Relaxed crystal structures

ZrTi3Mn8 (P3m1), relaxed in r2SCAN:
{"group": "P3m1", "cell": {"a": 5.057, "c": 8.044}, "sites": [["Zr", "1b", "1/3", "2/3", 0.063], ["Ti", "1b", "1/3", "2/3", 0.4307], ["Ti", "1c", "2/3", "1/3", 0.5635], ["Ti", "1c", "2/3", "1/3", 0.9169], ["Mn", "1a", 0, 0, -0.0076], ["Mn", "1a", 0, 0, 0.4944], ["Mn", "3d", 0.8278, 0.1722, 0.2493], ["Mn", "3d", 0.1715, 0.8285, 0.7394]]}

ZrTi3Mn8 (P3m1), relaxed in PBEsol:
{"group": "P3m1", "cell": {"a": 4.718, "c": 7.826}, "sites": [["Zr", "1b", "1/3", "2/3", 0.063], ["Ti", "1b", "1/3", "2/3", 0.4421], ["Ti", "1c", "2/3", "1/3", 0.5631], ["Ti", "1c", "2/3", "1/3", 0.9303], ["Mn", "1a", 0, 0, -0.0005], ["Mn", "1a", 0, 0, 0.5007], ["Mn", "3d", 0.8277, 0.1723, 0.2556], ["Mn", "3d", 0.1711, 0.8289, 0.746]]}

ZrTi3Mn6Si2 (P3m1), relaxed in r2SCAN:
{"group": "P3m1", "cell": {"a": 4.919, "c": 8.078}, "sites": [["Zr", "1b", "1/3", "2/3", 0.06], ["Ti", "1b", "1/3", "2/3", 0.4407], ["Ti", "1c", "2/3", "1/3", 0.5582], ["Ti", "1c", "2/3", "1/3", 0.9288], ["Si", "1a", 0, 0, -0.0037], ["Si", "1a", 0, 0, 0.4967], ["Mn", "3d", 0.8289, 0.1711, 0.2503], ["Mn", "3d", 0.1702, 0.8298, 0.7437]]}

ZrTi3Mn6Co2 (P3m1), relaxed in r2SCAN:
{"group": "P3m1", "cell": {"a": 5.107, "c": 7.83}, "sites": [["Zr", "1b", "1/3", "2/3", 0.062], ["Ti", "1b", "1/3", "2/3", 0.4405], ["Ti", "1c", "2/3", "1/3", 0.5624], ["Ti", "1c", "2/3", "1/3", 0.9307], ["Co", "1a", 0, 0, -0.0007], ["Co", "1a", 0, 0, 0.4988], ["Mn", "3d", 0.8331, 0.1669, 0.253], ["Mn", "3d", 0.1665, 0.8335, 0.7451]]}

ZrTi3Mn6Cu2 (P3m1), relaxed in r2SCAN:
{"group": "P3m1", "cell": {"a": 5.164, "c": 7.955}, "sites": [["Zr", "1b", "1/3", "2/3", 0.062], ["Ti", "1b", "1/3", "2/3", 0.4462], ["Ti", "1c", "2/3", "1/3", 0.5608], ["Ti", "1c", "2/3", "1/3", 0.94], ["Cu", "1a", 0, 0, 0.0022], ["Cu", "1a", 0, 0, 0.5019], ["Mn", "3d", 0.8304, 0.1696, 0.2563], ["Mn", "3d", 0.1692, 0.8308, 0.7487]]}

ZrTi3Cr2Mn6 (P3m1), relaxed in r2SCAN:
{"group": "P3m1", "cell": {"a": 5.117, "c": 7.756}, "sites": [["Zr", "1b", "1/3", "2/3", 0.063], ["Ti", "1b", "1/3", "2/3", 0.4438], ["Ti", "1c", "2/3", "1/3", 0.5613], ["Ti", "1c", "2/3", "1/3", 0.932], ["Cr", "1a", 0, 0, -0.0022], ["Cr", "1a", 0, 0, 0.4994], ["Mn", "3d", 0.8298, 0.1702, 0.2546], ["Mn", "3d", 0.1696, 0.8304, 0.7432]]}

ZrTi3Cr2Mn3Fe3 (P3m1), relaxed in r2SCAN:
{"group": "P3m1", "cell": {"a": 4.961, "c": 7.83}, "sites": [["Zr", "1b", "1/3", "2/3", 0.064], ["Ti", "1b", "1/3", "2/3", 0.4471], ["Ti", "1c", "2/3", "1/3", 0.5638], ["Ti", "1c", "2/3", "1/3", 0.935], ["Cr", "1a", 0, 0, -0.0099], ["Cr", "1a", 0, 0, 0.5072], ["Fe", "3d", 0.8304, 0.1696, 0.2573], ["Mn", "3d", 0.1704, 0.8296, 0.743]]}

ZrTi3Mn3Fe3Si2 (P3m1), relaxed in r2SCAN:
{"group": "P3m1", "cell": {"a": 4.873, "c": 7.957}, "sites": [["Zr", "1b", "1/3", "2/3", 0.064], ["Ti", "1b", "1/3", "2/3", 0.4378], ["Ti", "1c", "2/3", "1/3", 0.5575], ["Ti", "1c", "2/3", "1/3", 0.9284], ["Si", "1a", 0, 0, -0.0016], ["Si", "1a", 0, 0, 0.4952], ["Fe", "3d", 0.8297, 0.1703, 0.2506], ["Mn", "3d", 0.1707, 0.8293, 0.7439]]}

ZrTi3Mn4Fe4 (P-4m2), relaxed in r2SCAN:
{"group": "P-4m2", "cell": {"a": 4.892, "c": 6.923}, "sites": [["Zr", "1a", 0, 0, 0], ["Ti", "2g", 0, 0.5, 0.2576], ["Ti", "1c", 0.5, 0.5, 0.5], ["Mn", "4j", 0.2531, 0, 0.3757], ["Fe", "4k", 0.2527, 0.5, 0.8754]]}

ZrTi3Mn4Fe4 (R3m), relaxed in r2SCAN:
{"group": "R3m", "cell": {"a": 4.908, "c": 24.319}, "sites": [["Zr", "3a", 0, 0, 0.6875], ["Ti", "3a", 0, 0, 0.1859], ["Ti", "3a", 0, 0, 0.3105], ["Ti", "3a", 0, 0, 0.8121], ["Fe", "3a", 0, 0, 0.001], ["Mn", "3a", 0, 0, 0.4991], ["Mn", "9b", 0.5013, 0.4987, 0.2494], ["Fe", "9b", 0.4997, 0.5003, 0.7497]]}

Zr2Ti6CrMn6Fe9 (R-3m), relaxed in r2SCAN:
{"group": "R-3m", "cell": {"a": 9.919, "c": 11.832}, "sites": [["Zr", "6c", 0, 0, 0.3704], ["Ti", "18h", 0.8321, 0.1679, 0.0437], ["Cr", "3a", 0, 0, 0], ["Mn", "18h", 0.086, 0.914, 0.1593], ["Fe", "9e", 0.5, 0, 0], ["Fe", "18g", 0.2488, 0, 0.5]]}

ZrTi3CrMn3Fe4 (Pm), relaxed in r2SCAN:
{"group": "Pm", "cell": {"a": 4.856, "b": 4.989, "c": 6.974, "beta": 88.34}, "sites": [["Zr", "1a", 0, 0, 0], ["Ti", "1b", -0.0003, 0.5, 0.2563], ["Ti", "1a", 0.5136, 0, 0.7521], ["Ti", "1b", 0.5163, 0.5, 0.5108], ["Cr", "1a", 0.2567, 0, 0.3804], ["Mn", "1a", 0.7506, 0, 0.3799], ["Mn", "2c", 0.0221, 0.2545, 0.6253], ["Fe", "1b", 0.2605, 0.5, 0.8816], ["Fe", "1b", 0.7562, 0.5, 0.8817], ["Fe", "2c", 0.498, 0.2547, 0.1306]]}

Zr2Ti6Mn6Fe9Be (R-3m), relaxed in r2SCAN:
{"group": "R-3m", "cell": {"a": 9.894, "c": 11.782}, "sites": [["Zr", "6c", 0, 0, 0.3697], ["Ti", "18h", 0.8329, 0.1671, 0.0444], ["Be", "3a", 0, 0, 0], ["Mn", "18h", 0.0854, 0.9146, 0.1577], ["Fe", "9e", 0.5, 0, 0], ["Fe", "18g", 0.248, 0, 0.5]]}

ZrTi3CrMn3Fe4 (R3m), relaxed in r2SCAN:
{"group": "R3m", "cell": {"a": 4.969, "c": 23.533}, "sites": [["Zr", "3a", 0, 0, 0.6875], ["Ti", "3a", 0, 0, 0.1887], ["Ti", "3a", 0, 0, 0.3106], ["Ti", "3a", 0, 0, 0.8154], ["Fe", "3a", 0, 0, 0.0014], ["Cr", "3a", 0, 0, 0.5026], ["Mn", "9b", 0.5025, 0.4975, 0.2476], ["Fe", "9b", 0.499, 0.501, 0.7525]]}

ZrTi3CrMn3Fe4 (Cm), relaxed in r2SCAN:
{"group": "Cm", "cell": {"a": 8.358, "b": 4.999, "c": 8.612, "beta": 109.6}, "sites": [["Zr", "2a", 0.6875, 0, 0.0625], ["Ti", "2a", 0.8083, 0, 0.4491], ["Ti", "2a", 0.1814, 0, 0.5677], ["Ti", "2a", 0.3097, 0, 0.9303], ["Mn", "2a", 0.0045, 0, 0.0006], ["Cr", "2a", 0.2479, 0, 0.2583], ["Mn", "4b", -0.0001, 0.2496, 0.2617], ["Fe", "2a", 0.4945, 0, 0.5079], ["Fe", "2a", 0.746, 0, 0.7472], ["Fe", "4b", 0.4954, 0.2504, 0.7473]]}
